Relaxed structures: amorphous Zn44Ge30W20Sn6 oxide

A learned potential made each cell by melting and quenching, and DFT then relaxed it at 0 K.

A cell of the glass, with its volume free (Ge11O63Sn2W7Zn16), relaxed in r2SCAN+rVV10:
99
Lattice="10.9909 0 0 0 10.9909 0 0 0 10.9909" pbc="T T T"
O 2.632 7.294 0.078
Zn 1.463 5.739 0.271
O 0.066 4.296 0.453
O 5.368 0.337 0.757
O 9.374 1.911 1.075
W 6.081 4.998 1.074
O 5.482 6.704 1.178
O 10.021 9.329 1.155
O 4.675 3.961 1.328
Zn 3.928 7.894 1.322
O 8.149 7.743 1.353
Zn 9.901 0.258 1.92
O 2.008 5.266 2.149
O 10.788 6.718 2.073
Ge 9.624 7.968 2.303
O 7.279 4.967 2.38
O 5.18 9.062 2.433
Ge 5.095 10.796 2.389
O 0.752 0.259 2.523
Zn 6.583 7.788 2.507
O 2.563 7.989 2.784
Zn 3.426 4.028 2.857
O 1.98 2.686 3.045
Ge 0.478 5.311 2.998
Zn 1.868 9.69 2.971
O 3.487 0.089 3.204
O 8.55 10.946 3.222
O 10.389 4.046 3.256
O 7.622 2.699 3.634
Zn 8.614 4.376 3.665
O 4.821 2.893 3.789
O 5.826 0.417 3.933
W 1.398 1.303 3.985
O 3.998 5.723 3.999
O 9.354 8.312 4
Ge 2.685 6.871 4.131
O 6.797 7.09 4.273
O 1.132 6.021 4.541
O 1.42 10.325 4.749
W 6.268 2.656 4.783
O 0.047 1.874 4.947
Ge 4.21 0.488 4.971
W 8.271 10.835 4.987
O 8.859 5.78 5.178
Zn 5.493 5.958 5.195
Ge 8.234 7.55 5.187
O 2.748 1.464 5.295
O 7.184 9.393 5.403
O 6.348 4.226 5.612
O 2.724 7.744 5.647
O 7.674 1.355 5.804
O 9.748 10.473 5.765
O 5.208 1.542 6.056
O 4.033 10.097 6.081
Sn 2.003 9.473 6.449
O 9.192 3.444 6.648
Zn 1.147 6.346 6.58
Zn 5.657 9.161 6.625
O 5.235 7.252 6.662
Zn 0.464 1.667 6.878
Ge 8.971 5.162 6.859
O 8.483 7.806 6.922
O 0.491 8.263 6.979
O 1.404 3.306 7.354
O 2.835 5.607 7.372
O 10.431 5.871 7.549
O 1.501 0.055 7.648
O 7.558 5.464 7.815
O 9.875 1.11 7.915
Zn 5.295 1.806 7.935
Ge 4.026 6.807 7.899
Ge 8.693 2.368 7.96
O 4.572 3.662 7.984
Sn 10.046 7.783 8.299
O 3.021 8.293 8.312
O 7.038 2.39 8.441
W 2.754 3.732 8.468
Zn 6.9 7.212 8.533
O 6.283 9.247 8.562
Zn 6.231 4.403 8.715
O 4.769 0.359 9.09
O 5.176 6.308 9.117
Zn 0.04 10.94 9.14
Zn 2.748 0.319 9.247
O 2.892 2.182 9.335
O 9.295 3.31 9.437
O 9.765 9.547 9.396
O 0.492 7.324 9.671
O 8.523 7.411 9.709
O 2.304 4.743 9.831
Ge 1.953 8.285 9.824
W 5.739 10.16 10.11
O 0.465 1.601 10.244
O 1.73 9.982 10.169
O 6.855 4.535 10.549
O 4.632 8.962 10.666
W 10.314 2.812 10.844
Ge 8.79 8.832 10.777
O 7.453 9.994 10.875

A cell of the glass, with its volume free (Ge11O63Sn2W7Zn16), relaxed in r2SCAN+rVV10:
99
Lattice="10.878 0 0 0 10.878 0 0 0 10.878" pbc="T T T"
O 2.845 0.71 0.103
W 9.825 0.027 0.211
O 8.832 1.67 0.163
O 8.237 4.406 0.449
Zn 1.012 4.906 0.543
Zn 6.352 4.582 0.599
O 9.101 9.438 0.847
O 0.161 3.298 0.927
O 5.491 6.298 0.86
Zn 6.165 0.022 1.019
Ge 9.287 3.148 1.01
O 2.546 5.852 1.11
W 3.713 2.254 1.258
O 6.463 8.941 1.261
O 10.793 0.576 1.595
O 4.771 3.752 1.579
O 2.071 9.022 1.558
O 4.794 1.033 1.915
Zn 4.174 5.55 2.258
O 7.553 0.354 2.359
O 2.403 2.55 2.389
Zn 8.024 9.299 2.595
Zn 0.478 2.205 2.674
O 9.315 3.062 2.804
O 9.43 6.421 2.856
O 3.825 7.234 3.15
W 2.61 8.543 3.171
O 6.737 2.865 3.346
O 3.737 9.918 3.426
O 1.1 7.4 3.456
O 9.755 9.243 3.601
Ge 7.204 1.226 3.815
Ge 10.313 7.612 3.809
Sn 9.329 4.735 3.933
O 0.405 4.562 4.241
O 4.71 4.642 4.339
O 7.366 5.353 4.276
O 6.976 8.945 4.286
O 0.613 1.267 4.374
Zn 5.193 9.656 4.546
Ge 6.323 3.954 4.639
O 5.813 0.639 4.732
Zn 10.197 10.756 4.757
Zn 6.969 7.129 4.947
O 8.479 0.894 4.995
O 1.883 9.251 4.963
O 2.493 5.973 5.406
O 9.92 7.024 5.458
O 9.029 3.783 5.65
Ge 1.685 1.514 5.735
Ge 1.27 4.738 5.746
Ge 4.171 5.719 5.685
O 5.211 7.073 5.779
Zn 7.653 10.118 5.817
O 3.207 0.644 5.923
O 2.087 3.182 5.981
O 6.541 3.118 6.166
Zn 5.172 1.224 6.431
O 4.187 9.259 6.432
O 9.536 9.713 6.513
O 0.954 0.151 6.743
O 7.565 7.773 6.744
W 2.454 9.672 6.658
Ge 9.286 7.976 6.835
W 8.406 3.009 7.192
O 4.387 4.758 7.152
O 0.574 5.232 7.244
O 6.383 10.45 7.271
O 1.727 8.216 7.449
O 9.806 1.97 7.494
Zn 5.786 8.377 7.487
Zn 10.264 0.109 8.001
O 7.267 1.811 8.146
O 4.371 1.892 8.063
O 8.468 4.36 8.317
O 9.897 7.46 8.359
O 1.533 2.086 8.567
Sn 0.852 6.672 8.578
O 2.85 10.485 8.562
Ge 4.677 5.443 8.722
O 5.475 6.982 8.847
Ge 7.022 10.863 8.899
W 2.979 1.39 9.157
Zn 5.837 2.557 9.255
O 3.022 5.871 9.305
O 8.732 10.655 9.265
O 6.395 9.194 9.467
O 5.723 4.369 9.611
Zn 8.958 5.669 9.785
O 0.289 10.557 9.889
O 10.866 5.564 9.995
O 1.543 7.878 10.1
O 6.032 0.815 10.15
O 3.561 2.873 10.333
O 7.691 6.971 10.452
Zn 2.025 9.771 10.591
Ge 2.948 7.022 10.731
W 6.152 7.809 10.736
O 4.156 8.26 10.785

A cell of the glass, with its volume free (Ge11O66Sn2W8Zn16), relaxed in r2SCAN+rVV10:
103
Lattice="11.2092 0 0 0 11.2092 0 0 0 11.2092" pbc="T T T"
O 4.242 7.276 0
O 4.078 10.402 0.011
O 0.126 2.248 0.211
O 9.258 6.623 0.211
O 5.737 1.774 0.305
Ge 3.537 8.81 0.301
O 7.011 10.245 0.294
Zn 10.039 8.472 0.524
O 2.909 2.549 0.614
W 9.563 2.494 0.652
Zn 1.144 3.842 0.984
O 10.362 4.296 1.027
O 1.947 5.619 1.02
Zn 5.205 5.862 1.097
O 1.233 10.986 1.183
O 8.117 3.691 1.271
W 4.538 2.416 1.441
W 8.767 5.448 1.524
O 7.062 6.072 1.799
O 9.353 1.21 1.85
O 8.701 8.733 1.924
W 7.138 9.564 1.923
O 5.106 3.959 2.044
O 0.127 8.447 2.023
O 2.963 8.864 2.082
O 5.796 8.433 2.306
Ge 1.379 9.627 2.284
Ge 2.536 5.673 2.669
O 4.435 1.297 2.825
O 4.133 6.329 2.809
O 2.196 3.885 2.946
O 9.571 5.897 3.022
O 7.099 10.841 3.16
Zn 10.892 7.277 3.468
Zn 8.666 0.66 3.551
Zn 4.141 8.26 3.557
Zn 6.477 6.733 3.656
O 1.47 6.52 3.779
O 1.344 10.225 3.925
O 7.186 4.958 4.181
O 7.782 2.199 4.27
O 7.883 7.925 4.437
O 10.955 2.034 4.468
Ge 2.378 3.112 4.544
O 9.976 10.839 4.51
Zn 4.144 0.506 4.559
O 2.252 1.351 4.571
W 0.388 0.382 4.835
O 4.363 9.838 4.863
O 4.015 3.461 5.049
O 5.295 7.423 5.029
W 7.57 3.643 5.249
O 10.39 7.525 5.321
O 1.33 3.966 5.636
Zn 1.426 6.024 5.631
Zn 10.827 3.259 6.008
O 9.099 4.094 6.029
W 8.796 8.034 5.961
Ge 5.412 8.918 5.965
O 5.248 1.071 6.12
O 3.372 5.74 6.182
O 6.117 3.759 6.394
O 7.019 9.507 6.386
O 0.574 0.25 6.569
Ge 4.354 4.324 6.592
O 2.003 7.775 6.727
O 9.398 9.484 6.899
Zn 8.062 11.034 7.099
O 7.63 1.772 7.163
O 0.349 5.836 7.25
O 8.391 6.799 7.214
Ge 3.55 7.048 7.437
O 4.67 8.392 7.508
W 5.719 1.886 7.621
O 4.139 2.938 7.767
O 10.765 2.814 7.937
O 4.905 5.531 7.967
Ge 0.909 7.383 8.171
Zn 11.172 0.966 8.296
O 0.317 9.044 8.327
O 9.457 0.077 8.553
Zn 8.552 2.879 8.617
O 5.608 0.578 8.793
Sn 0.05 4.613 8.82
O 6.53 3.331 8.892
O 2.516 6.758 8.908
Ge 9.934 9.613 8.859
O 9.293 4.619 9.186
Sn 8.796 6.563 9.306
Ge 5.803 4.873 9.392
O 1.417 0.487 9.535
O 10.984 6.653 9.479
O 8.718 8.532 9.513
O 1.623 4.089 9.86
O 6.976 6.05 9.9
Zn 1.882 2.193 10.239
O 8.788 2.015 10.358
Zn 2.948 5.731 10.526
Zn 5.639 0.041 10.633
O 10.595 9.961 10.604
O 4.656 4.702 10.691
O 1.922 8.866 10.711
Ge 1.106 10.422 10.709

A cell of the glass, with its volume free (Ge11O65Sn3W7Zn16), relaxed in r2SCAN+rVV10:
102
Lattice="11.0384 0 0 0 11.0384 0 0 0 11.0384" pbc="T T T"
O 0.588 10.754 0.12
Zn 3.155 5.924 0.524
O 0.115 4.113 0.551
O 8.626 10.038 0.613
Zn 5.218 0.729 0.673
O 5.456 3.951 0.667
O 7.542 5.585 0.693
Zn 4.73 8.426 0.74
Ge 2.147 10.891 0.864
W 9.016 0.733 1.01
Zn 10.683 5.794 1.117
O 2.863 9.28 1.157
O 1.454 6.748 1.313
O 7.456 1.442 1.433
O 2.682 4.195 1.63
O 4.564 6.615 1.671
Zn 9.734 8.921 1.745
Sn 6.062 5.442 2.021
O 9.61 7.065 1.979
Ge 1.769 8.244 2.116
O 5.67 9.255 2.274
O 10.117 0.75 2.391
O 4.943 1.369 2.443
O 0.427 9.329 2.416
O 2.16 0.612 2.511
Ge 2.028 4.068 3.243
O 6.912 6.881 3.201
O 6.372 3.984 3.348
Zn 6.705 1.886 3.358
O 0.315 3.616 3.378
O 8.51 8.828 3.428
Ge 3.553 1.277 3.486
Ge 8.655 6.856 3.475
Zn 0.475 10.99 3.472
O 9.196 5.139 3.575
O 2.658 8.098 3.631
W 6.706 9.271 3.699
O 8.685 2.432 3.803
O 6.953 10.993 3.921
O 2.947 2.816 4.061
O 2.369 5.365 4.401
W 9.813 3.608 4.49
O 0.14 7.266 4.584
Ge 1.882 6.996 4.728
O 3.915 0.526 5.014
Ge 6.466 4.173 5.134
O 5.904 8.696 5.217
O 1.078 10.833 5.217
O 5.799 2.538 5.401
O 8.598 7.048 5.358
O 10.684 2.488 5.739
O 8.146 4.036 5.712
O 5.733 5.554 5.787
O 10.577 4.888 5.878
Ge 10.205 6.581 5.917
O 9.365 10.725 6.127
O 2.229 7.606 6.342
Sn 4.336 1.82 6.548
Ge 0.045 10.925 6.544
Zn 6.792 6.923 6.573
O 6.576 10.93 6.619
Zn 5.029 9.63 6.781
O 2.684 2.923 7.017
W 8.097 0.332 7.333
O 10.747 7.191 7.43
Sn 0.578 3.075 7.48
O 8.031 2.049 7.634
O 4.263 0.203 7.656
Zn 8.265 4.044 7.653
O 11.023 1.091 7.814
O 3.744 6.011 7.776
O 0.39 9.647 7.761
O 5.648 8.062 7.857
O 1.481 4.812 8.031
W 1.541 8.233 7.954
O 4.911 3.412 8.052
O 7.935 6.008 8.064
Ge 3.232 4.358 8.155
O 10.039 3.96 8.399
O 2.962 9.163 8.478
Zn 10.985 5.783 8.821
Ge 4.744 6.931 8.881
O 8.246 10.51 8.878
O 1.235 7.308 9.417
Zn 4.006 10.643 9.428
O 1.124 2.561 9.501
O 5.827 5.705 9.592
Zn 0.432 0.795 9.662
O 7.422 3.914 9.663
W 5.615 3.584 9.951
O 3.546 4.219 9.967
W 7.834 6.104 9.963
O 5.68 1.819 10.099
Zn 10.156 3.398 10.211
O 9.648 6.04 10.212
O 7.458 7.811 10.163
Zn 7.159 9.671 10.195
O 3.877 7.417 10.302
O 9.578 1.572 10.569
O 5.4 10.06 10.705
O 3.259 0.722 10.895
Zn 1.887 3.468 11.02

A cell of the glass, with its volume free (Ge11O63Sn2W7Zn16), relaxed in r2SCAN+rVV10:
99
Lattice="10.9551 0 0 0 10.9551 0 0 0 10.9551" pbc="T T T"
Ge 1.864 0.231 0.089
Zn 6.55 0.99 0.17
O 10.25 3.816 0.413
O 8.999 6.074 0.473
O 1.763 1.99 0.602
W 7.937 4.629 0.751
Sn 2.564 7.932 0.767
O 1.687 4.552 0.874
Ge 3.423 4.601 0.96
O 6.44 5.53 1.025
O 3.851 6.332 0.987
O 6.235 2.757 1.059
Zn 10.867 5.426 1.293
O 8.83 9.508 1.302
O 0.796 7.335 1.489
Zn 10.631 10.327 1.758
O 1.618 10.542 1.78
Zn 5.482 7.039 1.886
O 6.477 8.659 2.136
O 6.709 0.464 2.168
O 4.09 1.049 2.245
O 8.386 3.97 2.326
O 4.11 3.883 2.427
O 3.596 8.509 2.401
W 5.227 2.388 2.494
W 7.638 9.932 2.53
O 9.395 0.322 2.985
Zn 2.431 0.572 3.304
O 10.576 5.743 3.26
Ge 0.443 7.285 3.255
O 10.537 8.823 3.407
O 7.68 6.444 3.502
O 1.025 1.928 3.8
O 5.056 6.827 3.832
O 6.145 2.625 3.966
Zn 9.115 4.736 4.036
O 1.923 7.195 4.126
W 3.613 8.671 4.309
Sn 10.189 1.464 4.384
O 7.949 9.547 4.405
O 5.112 9.623 4.531
O 2.39 9.928 4.507
W 6.509 6.35 4.804
O 3.532 1.602 4.916
O 9.014 2.926 4.92
Ge 9.691 9.356 4.891
Zn 2.031 2.865 5.161
O 2.986 4.537 5.491
O 5.775 4.741 5.464
Zn 7.291 2.444 5.576
O 10.227 10.857 5.64
O 8.286 5.52 5.686
Zn 2.298 6.341 5.815
O 3.635 7.744 5.885
O 9.902 8.085 6.015
Zn 6.431 9.864 5.969
O 6.245 0.923 6.053
O 6.499 7.641 6.06
Ge 4.494 1.093 6.286
O 0.613 3.165 6.436
Ge 4.389 4.262 6.472
O 4.145 10.649 7.218
O 4.331 2.678 7.275
O 7.156 3.666 7.335
Ge 8.29 5.093 7.363
O 1.228 5.935 7.416
Zn 10.484 9.032 7.534
Ge 0.471 4.244 7.734
O 4.402 5.428 7.781
Zn 5.713 6.84 7.762
O 1.52 8.763 7.807
O 6.913 9.804 7.87
O 9.783 4.684 8.165
O 8.605 1.675 8.274
O 7.52 6.283 8.375
Zn 2.868 10.013 8.477
O 9.598 10.268 8.572
Ge 1.124 7.285 8.657
Ge 7.281 2.659 8.793
O 4.823 8.104 8.937
O 10.427 7.563 9.058
O 1.474 4.077 9.206
Zn 3.163 5.218 9.231
O 5.92 1.792 9.363
O 10.949 2.115 9.376
Zn 4.008 2.159 9.433
W 6.154 9.243 9.374
O 2.73 0.757 9.518
W 9.72 0.76 9.576
Zn 8.755 7.083 9.758
O 2.229 6.798 9.922
O 7.752 3.812 10.047
O 7.368 8.316 10.259
O 4.026 3.914 10.41
O 2.539 9.475 10.516
O 5.51 10.426 10.54
Ge 0.786 3.189 10.718
O 0.077 10.874 10.728
O 8.467 0.912 10.822

A cell of the glass, with its volume free (Ge10O64Sn2W8Zn16), relaxed in r2SCAN+rVV10:
100
Lattice="11.1845 0 0 0 11.1845 0 0 0 11.1845" pbc="T T T"
Zn 1.876 8.456 0.05
O 7.04 2.277 0.212
Ge 10.857 6.365 0.439
O 3.436 7.043 0.397
Ge 2.82 5.41 0.492
Zn 9.537 9.055 0.64
O 7.872 10.477 0.643
Sn 3.513 11.158 0.577
Zn 8.56 1.077 0.743
O 10.352 1.733 0.748
O 0.088 8.058 0.653
W 6.836 3.907 1.049
O 5.779 8.131 1.124
O 1.775 2.26 1.221
O 5.195 4.392 1.313
O 5.374 10.685 1.312
O 2.204 9.563 1.77
W 6.726 9.57 1.768
O 10.037 6.024 1.913
O 2.41 4.936 2.137
O 8.35 8.477 2.057
O 10.674 10.548 2.357
O 3.467 0.68 2.478
Ge 1.708 3.378 2.55
O 7.867 3.93 2.58
Zn 10.518 1.457 2.794
O 8.507 1.169 2.857
Zn 9.721 4.528 2.982
W 0.862 9.584 2.989
O 0.041 3.302 3.146
O 5.742 2.018 3.201
Zn 9.466 7.657 3.381
O 0.274 7.999 3.528
O 6.756 10.04 3.528
O 2.841 2.85 3.842
W 4.158 1.539 3.88
Zn 7.493 2.554 3.986
Sn 8.474 10.928 4.29
O 8.902 6.049 4.38
O 1.517 10.464 4.369
O 10.272 0.685 4.711
O 9.141 9.172 4.832
O 4.039 0.254 5.112
O 8.678 3.696 5.371
O 0.093 5.224 5.403
O 7.407 1.038 5.473
O 3.028 4.961 5.647
O 5.119 2.544 5.657
W 9.651 5.524 5.944
O 1.113 2.233 5.972
Zn 3.102 6.725 6.026
Zn 2.508 10.448 6.013
Ge 11.102 1.056 6.23
Zn 1.458 4.041 6.22
O 5.045 7.121 6.535
O 2.391 8.356 6.546
Ge 6.199 1.581 6.675
Zn 4.103 3.789 6.662
Zn 9.042 8.797 6.67
O 9.786 7.034 6.852
Ge 8.762 2.928 6.986
O 0.631 10.853 7.078
O 9.698 1.518 7.224
O 7.29 9.188 7.526
O 7.157 2.793 7.62
O 9.615 4.383 7.604
O 3.261 10.459 7.823
O 7.356 6.224 7.95
O 5.578 0.691 7.991
O 3.156 2.667 8.101
O 4.93 4.832 8.089
O 1.46 4.865 8.114
W 5.576 6.464 8.099
Ge 2.821 8.827 8.195
O 9.664 9.866 8.214
Zn 3.687 0.894 8.671
O 3.959 7.661 8.894
W 11.181 10.449 9.029
Zn 10.964 4.799 9.08
Ge 2.349 3.764 9.182
O 1.302 8.985 9.16
W 7.556 9.715 9.213
O 11.149 1.044 9.29
O 7.881 0.292 9.453
Zn 8.069 6.446 9.843
Zn 6.204 1.239 9.879
O 5.922 9.451 9.895
O 0.874 3.214 10.04
O 5.891 6.831 9.994
O 8.443 8.394 10.124
O 9.943 5.962 10.164
O 3.448 4.359 10.424
O 4.386 1.182 10.459
O 10.518 10.174 10.63
Ge 4.787 8.055 10.734
O 3.55 9.397 10.733
O 1.756 0.277 10.786
Ge 0.67 1.696 10.999
O 1.182 5.695 11.028
O 7.573 5.05 11.144
